Relaxed structures from a DFT study of BuNH2 adsorbed on Si(100)-(2×1), with one H on each dimer atom

They can include metastable forms and reference structures, such as a clean host or a free molecule. Learned potentials proposed many of the starting structures, and made any amorphous part.

A slab (C4H35NSi56), relaxed in r2SCAN+rVV10 with the first 32 atoms held:
96
Lattice="10.8715 0 0 0 10.8715 0 0 0 31" pbc="T T F"
H 0.806 0.806 5.006
H 6.239 0.804 5
H 1.912 1.912 5.006
H 7.35 1.914 5
H 3.524 3.524 5.006
H 8.957 3.522 5
H 4.63 4.63 5.006
H 10.068 4.632 5
H 0.804 6.239 5
H 6.242 6.242 5.006
H 7.348 7.348 5.006
H 1.914 7.35 5
H 3.522 8.957 5
H 8.959 8.959 5.006
H 4.632 10.068 5
H 10.066 10.066 5.006
Si 0 0 5.928
Si 5.436 0 5.928
Si 2.718 2.718 5.928
Si 8.154 2.718 5.928
Si 0 5.436 5.928
Si 5.436 5.436 5.928
Si 2.718 8.154 5.928
Si 8.154 8.154 5.928
Si 4.077 1.359 7.287
Si 9.513 1.359 7.287
Si 1.359 4.077 7.287
Si 6.795 4.077 7.287
Si 4.077 6.795 7.287
Si 9.513 6.795 7.287
Si 1.359 9.513 7.287
Si 6.795 9.513 7.287
Si 8.131 0.025 8.643
Si 5.459 2.698 8.645
Si 10.847 2.741 8.644
Si 8.174 5.412 8.644
Si 2.697 5.459 8.645
Si 0.028 8.13 8.643
Si 5.413 8.175 8.645
Si 2.742 10.845 8.643
Si 1.358 1.355 9.912
Si 4.08 4.08 9.923
Si 6.791 6.79 9.923
Si 9.517 9.514 9.911
Si 6.795 1.363 10.084
Si 9.508 4.076 10.084
Si 1.364 6.795 10.085
Si 4.077 9.509 10.086
Si 2.719 2.711 11.223
Si 8.159 8.153 11.221
Si 0.001 10.87 11.233
Si 5.433 5.439 11.255
Si 5.436 0 11.479
Si 8.149 2.721 11.493
Si 0.001 5.434 11.477
Si 2.723 8.149 11.495
Si 9.591 1.283 12.726
Si 4.002 1.436 12.718
Si 1.44 3.998 12.707
Si 6.714 4.152 12.75
Si 9.437 6.869 12.713
Si 6.875 9.434 12.707
Si 1.283 9.588 12.728
Si 4.153 6.72 12.759
Si 2.213 0.51 13.94
Si 0.512 2.215 13.935
Si 7.655 5.952 13.948
Si 10.361 8.657 13.937
Si 8.658 10.361 13.935
Si 4.916 3.219 13.958
Si 3.213 4.917 13.953
Si 5.959 7.66 13.952
H 2.592 0.137 15.337
H 0.139 2.599 15.331
H 5.276 2.784 15.34
H 2.744 5.261 15.323
H 8.087 5.588 15.331
H 5.626 8.112 15.331
H 10.728 8.273 15.334
H 8.275 10.732 15.331
H 3.557 7.144 16.377
N 5.528 5.452 16.655
H 6 4.566 16.797
H 6.216 6.175 16.837
H 1.664 8.729 17.046
H 3.668 4.817 17.334
C 3.762 6.961 17.437
C 4.402 5.591 17.582
H 4.481 7.731 17.746
H 1.755 6.361 17.897
C 1.873 8.504 18.094
C 2.476 7.113 18.237
H 2.562 9.268 18.462
H 4.685 5.433 18.634
H 0.939 8.599 18.649
H 2.671 6.897 19.293

A slab (C4H35NSi56), relaxed in r2SCAN+rVV10 with the first 32 atoms held:
96
Lattice="10.8715 0 0 0 10.8715 0 0 0 31" pbc="T T F"
H 0.806 0.806 5.006
H 6.239 0.804 5
H 1.912 1.912 5.006
H 7.35 1.914 5
H 3.524 3.524 5.006
H 8.957 3.522 5
H 4.63 4.63 5.006
H 10.068 4.632 5
H 0.804 6.239 5
H 6.242 6.242 5.006
H 7.348 7.348 5.006
H 1.914 7.35 5
H 3.522 8.957 5
H 8.959 8.959 5.006
H 4.632 10.068 5
H 10.066 10.066 5.006
Si 0 0 5.928
Si 5.436 0 5.928
Si 2.718 2.718 5.928
Si 8.154 2.718 5.928
Si 0 5.436 5.928
Si 5.436 5.436 5.928
Si 2.718 8.154 5.928
Si 8.154 8.154 5.928
Si 4.077 1.359 7.287
Si 9.513 1.359 7.287
Si 1.359 4.077 7.287
Si 6.795 4.077 7.287
Si 4.077 6.795 7.287
Si 9.513 6.795 7.287
Si 1.359 9.513 7.287
Si 6.795 9.513 7.287
Si 8.133 0.022 8.644
Si 5.459 2.696 8.643
Si 10.85 2.739 8.644
Si 8.177 5.413 8.642
Si 2.695 5.463 8.644
Si 0.024 8.132 8.644
Si 5.409 8.178 8.643
Si 2.74 10.848 8.644
Si 1.355 1.352 9.92
Si 4.077 4.079 9.916
Si 6.791 6.794 9.913
Si 9.52 9.517 9.921
Si 6.793 1.357 10.081
Si 9.515 4.079 10.08
Si 1.365 6.804 10.087
Si 4.068 9.507 10.087
Si 2.717 2.717 11.225
Si 5.436 5.436 11.235
Si 8.15 8.156 11.222
Si 0.016 10.857 11.252
Si 8.158 2.716 11.476
Si 0.004 5.442 11.476
Si 2.714 8.158 11.509
Si 5.427 10.87 11.477
Si 9.592 1.287 12.717
Si 3.992 1.431 12.716
Si 1.434 4.002 12.714
Si 6.726 4.148 12.717
Si 4.157 6.716 12.736
Si 9.435 6.875 12.71
Si 6.866 9.438 12.712
Si 1.292 9.588 12.78
Si 0.504 2.223 13.938
Si 4.943 3.206 13.929
Si 3.24 4.9 13.931
Si 7.66 5.935 13.933
Si 5.964 7.638 13.935
Si 10.332 8.672 13.939
Si 8.643 10.379 13.932
Si 2.21 0.527 13.965
H 0.12 2.616 15.328
H 5.313 2.833 15.328
H 2.867 5.236 15.34
H 8.043 5.564 15.329
H 1.902 7.451 15.316
H 5.623 8.014 15.342
H 10.627 8.274 15.346
H 8.261 10.75 15.328
H 2.603 0.232 15.369
H 3.48 7.692 15.577
N 2.583 8.165 15.55
H 0.983 6.248 16.842
H 1.367 9.296 16.806
C 2.287 8.707 16.877
H 3.086 9.41 17.128
C 0.939 6.746 17.818
H 0.025 7.351 17.811
H 3.06 7.065 18.034
C 2.143 7.666 17.988
H 10.85 5.047 18.777
H 1.738 5.049 18.902
C 0.852 5.687 18.908
H 2.064 8.183 18.951
H 0.785 6.147 19.897

A slab (C4H35NSi56), relaxed in r2SCAN+rVV10 with the first 32 atoms held:
96
Lattice="10.8715 0 0 0 10.8715 0 0 0 31" pbc="T T F"
H 0.806 0.806 5.006
H 6.239 0.804 5
H 1.912 1.912 5.006
H 7.35 1.914 5
H 3.524 3.524 5.006
H 8.957 3.522 5
H 4.63 4.63 5.006
H 10.068 4.632 5
H 0.804 6.239 5
H 6.242 6.242 5.006
H 7.348 7.348 5.006
H 1.914 7.35 5
H 3.522 8.957 5
H 8.959 8.959 5.006
H 4.632 10.068 5
H 10.066 10.066 5.006
Si 0 0 5.928
Si 5.436 0 5.928
Si 2.718 2.718 5.928
Si 8.154 2.718 5.928
Si 0 5.436 5.928
Si 5.436 5.436 5.928
Si 2.718 8.154 5.928
Si 8.154 8.154 5.928
Si 4.077 1.359 7.287
Si 9.513 1.359 7.287
Si 1.359 4.077 7.287
Si 6.795 4.077 7.287
Si 4.077 6.795 7.287
Si 9.513 6.795 7.287
Si 1.359 9.513 7.287
Si 6.795 9.513 7.287
Si 8.131 0.024 8.643
Si 5.458 2.698 8.644
Si 10.848 2.742 8.642
Si 8.174 5.415 8.643
Si 2.696 5.46 8.644
Si 0.027 8.131 8.644
Si 5.412 8.176 8.644
Si 2.742 10.845 8.643
Si 1.359 1.357 9.912
Si 4.082 4.085 9.921
Si 6.788 6.792 9.92
Si 9.514 9.513 9.915
Si 6.793 1.358 10.081
Si 9.514 4.081 10.079
Si 1.369 6.802 10.087
Si 4.072 9.504 10.086
Si 10.87 0.003 11.232
Si 2.72 2.716 11.221
Si 8.153 8.153 11.225
Si 5.421 5.454 11.252
Si 8.151 2.724 11.475
Si 0.007 5.442 11.476
Si 2.723 8.15 11.509
Si 5.433 10.863 11.477
Si 9.583 1.293 12.715
Si 4.003 1.432 12.711
Si 1.44 4.002 12.709
Si 6.722 4.158 12.717
Si 9.439 6.872 12.714
Si 6.866 9.428 12.717
Si 1.279 9.596 12.731
Si 4.152 6.731 12.782
Si 2.201 0.533 13.931
Si 0.497 2.228 13.931
Si 4.943 3.208 13.931
Si 3.237 4.897 13.94
Si 7.66 5.94 13.938
Si 10.336 8.68 13.929
Si 8.641 10.381 13.928
Si 5.964 7.645 13.966
H 2.575 0.189 15.338
H 0.127 2.608 15.328
H 5.314 2.826 15.327
H 2.837 5.193 15.347
H 8.055 5.556 15.328
H 2.029 7.363 15.255
H 10.675 8.312 15.338
H 8.27 10.751 15.326
H 5.673 8.037 15.372
N 2.759 8.026 15.494
H 2.314 8.938 15.485
H 0.774 6.497 16.745
H 3.809 6.809 16.819
C 3.247 7.749 16.846
H 3.965 8.532 17.101
C 1.216 6.483 17.748
H 1.792 5.553 17.814
C 2.161 7.667 17.918
H 1.584 8.601 17.911
H 10.308 5.616 18.649
H 10.358 7.379 18.696
C 0.096 6.476 18.779
H 2.637 7.606 18.904
H 0.496 6.44 19.794

A slab (C4H35NSi56), relaxed in r2SCAN+rVV10 with the first 32 atoms held:
96
Lattice="10.8715 0 0 0 10.8715 0 0 0 31" pbc="T T F"
H 0.806 0.806 5.006
H 6.239 0.804 5
H 1.912 1.912 5.006
H 7.35 1.914 5
H 3.524 3.524 5.006
H 8.957 3.522 5
H 4.63 4.63 5.006
H 10.068 4.632 5
H 0.804 6.239 5
H 6.242 6.242 5.006
H 7.348 7.348 5.006
H 1.914 7.35 5
H 3.522 8.957 5
H 8.959 8.959 5.006
H 4.632 10.068 5
H 10.066 10.066 5.006
Si 0 0 5.928
Si 5.436 0 5.928
Si 2.718 2.718 5.928
Si 8.154 2.718 5.928
Si 0 5.436 5.928
Si 5.436 5.436 5.928
Si 2.718 8.154 5.928
Si 8.154 8.154 5.928
Si 4.077 1.359 7.287
Si 9.513 1.359 7.287
Si 1.359 4.077 7.287
Si 6.795 4.077 7.287
Si 4.077 6.795 7.287
Si 9.513 6.795 7.287
Si 1.359 9.513 7.287
Si 6.795 9.513 7.287
Si 8.133 0.022 8.645
Si 5.459 2.695 8.642
Si 10.851 2.738 8.644
Si 8.177 5.413 8.642
Si 2.695 5.463 8.644
Si 0.024 8.132 8.644
Si 5.409 8.178 8.644
Si 2.74 10.847 8.644
Si 1.355 1.35 9.921
Si 4.077 4.078 9.914
Si 6.793 6.794 9.914
Si 9.521 9.517 9.921
Si 6.793 1.357 10.081
Si 9.515 4.078 10.08
Si 1.365 6.805 10.087
Si 4.068 9.508 10.087
Si 2.718 2.716 11.223
Si 5.438 5.433 11.233
Si 8.153 8.156 11.223
Si 0.018 10.854 11.254
Si 8.158 2.714 11.476
Si 0.004 5.443 11.476
Si 2.713 8.159 11.51
Si 5.428 10.87 11.477
Si 9.592 1.284 12.717
Si 3.992 1.431 12.717
Si 1.434 4.002 12.709
Si 6.726 4.146 12.717
Si 4.159 6.714 12.731
Si 9.438 6.877 12.714
Si 6.869 9.439 12.711
Si 1.294 9.585 12.787
Si 0.503 2.225 13.935
Si 4.942 3.208 13.931
Si 3.238 4.901 13.928
Si 7.661 5.933 13.932
Si 5.968 7.637 13.929
Si 10.336 8.67 13.95
Si 8.645 10.376 13.935
Si 2.208 0.529 13.965
H 0.12 2.619 15.325
H 5.311 2.836 15.33
H 2.856 5.239 15.334
H 8.038 5.563 15.33
H 1.956 7.426 15.344
H 5.623 8.016 15.335
H 8.259 10.751 15.329
H 2.599 0.242 15.372
H 3.525 7.814 15.427
H 10.633 8.272 15.358
N 2.591 8.201 15.508
C 2.391 8.704 16.869
H 1.427 9.222 16.898
H 4.081 6.512 17.137
H 3.157 9.464 17.055
H 1.668 6.886 17.759
C 2.439 7.64 17.963
C 3.794 6.956 18.098
H 4.556 7.711 18.325
H 3.074 5.091 18.932
H 2.171 8.101 18.921
C 3.802 5.871 19.166
H 4.781 5.398 19.251
H 3.542 6.282 20.145
